Relaxed structures: In0.6875Ga0.3125As0.5625Sb0.4375/Al0.1875Ga0.8125Sb on GaSb(001)

Each layer is strained to the substrate's lattice, and an alloy is one quasirandom cell.

A superlattice of the two layers (Al4As15Ga26In18Sb33), relaxed in r2SCAN:
96
Lattice="8.6394 0 0 0 8.6394 0 0 0 36.9205" pbc="T T T"
In 8.538 4.328 0.803
In 4.442 4.359 0.843
In 4.345 8.611 0.847
In 8.618 0.003 0.863
As 2.172 0.017 2.337
Sb 2.155 4.32 2.424
As 6.472 8.558 2.412
As 6.508 4.423 2.476
Ga 6.538 6.523 3.845
In 6.463 2.143 3.884
In 2.198 2.034 4.01
In 2.097 6.623 3.977
As 8.606 2.037 5.398
As 8.489 6.629 5.364
As 4.373 2.122 5.527
Sb 4.46 6.508 5.495
In 8.601 4.333 6.723
Ga 8.506 0.026 6.831
Ga 4.375 4.21 6.884
Ga 4.467 0.1 6.979
Sb 2.119 0.01 8.274
As 6.539 0.114 8.37
Sb 2.207 4.308 8.356
Sb 6.454 4.212 8.478
In 6.538 6.616 9.923
Ga 6.57 2.022 9.953
In 2.072 6.505 10.04
In 2.064 2.131 10.079
As 8.483 2.106 11.507
Sb 4.463 2.084 11.557
Sb 4.347 6.539 11.621
As 8.583 6.515 11.57
In 8.486 4.295 13.006
In 8.584 0.01 13.143
In 4.504 4.306 13.23
In 4.352 0.001 13.407
Sb 2.11 4.265 14.634
As 2.076 0.043 14.724
As 6.573 4.398 14.835
As 6.555 8.556 14.859
In 2.024 6.538 16.225
Ga 6.598 6.476 16.23
In 6.52 2.161 16.303
In 2.121 2.092 16.365
Sb 4.401 6.485 17.72
As 4.335 2.139 17.823
As 8.534 6.475 17.791
As 8.621 2.153 17.901
Al 8.598 8.616 19.134
Ga 4.354 0.069 19.206
Ga 4.328 4.236 19.166
Ga 8.617 4.33 19.161
Sb 6.485 0.011 20.741
Sb 2.156 4.319 20.676
Sb 6.47 4.3 20.712
Sb 2.149 8.63 20.666
Ga 2.143 2.149 22.203
Ga 2.173 6.48 22.207
Ga 6.46 6.47 22.226
Ga 6.489 2.162 22.263
Sb 0.002 6.475 23.733
Sb 0.011 2.16 23.772
Sb 4.303 2.16 23.754
Sb 4.312 6.476 23.767
Ga 4.313 0.001 25.296
Al 0.003 4.328 25.296
Ga 4.312 4.316 25.293
Al 0.001 8.628 25.294
Sb 2.169 4.324 26.833
Sb 6.466 4.322 26.829
Sb 2.166 8.635 26.84
Sb 6.469 8.637 26.835
Ga 2.169 2.166 28.36
Ga 6.469 2.164 28.363
Ga 2.171 6.474 28.369
Ga 6.466 6.476 28.372
Sb 0.003 2.172 29.879
Sb 4.316 2.163 29.9
Sb 0.004 6.472 29.89
Sb 4.314 6.479 29.91
Al 0.018 0.008 31.422
Ga 4.309 0.005 31.43
Ga 0.001 4.317 31.428
Ga 4.319 4.319 31.436
Sb 6.475 0.006 32.929
Sb 2.172 0.016 32.989
Sb 2.16 4.313 32.967
Sb 6.482 4.32 32.956
Ga 6.468 2.147 34.47
Ga 2.176 2.177 34.542
Ga 2.163 6.473 34.494
Ga 6.484 6.5 34.462
Sb 8.607 2.149 36.005
Sb 4.359 2.167 36.046
Sb 4.338 6.483 35.982
Sb 8.629 6.5 35.995
